Relaxed structures: bilayer Ca2CuO2Br2

The layers stand free in vacuum.

One layer alone (2 Br, 2 Ca, 1 Cu and 2 O atoms), relaxed in r2SCAN+rVV10:
7
Lattice="3.8324 0 0 0 3.8324 0 0 0 29.16" pbc="T T F"
Br 0 0 15.922
Ca 1.916 1.916 17.362
Cu 0 0 18.91
O 1.916 0 18.91
O 0 1.916 18.91
Ca 1.916 1.916 20.457
Br 0 0 21.896
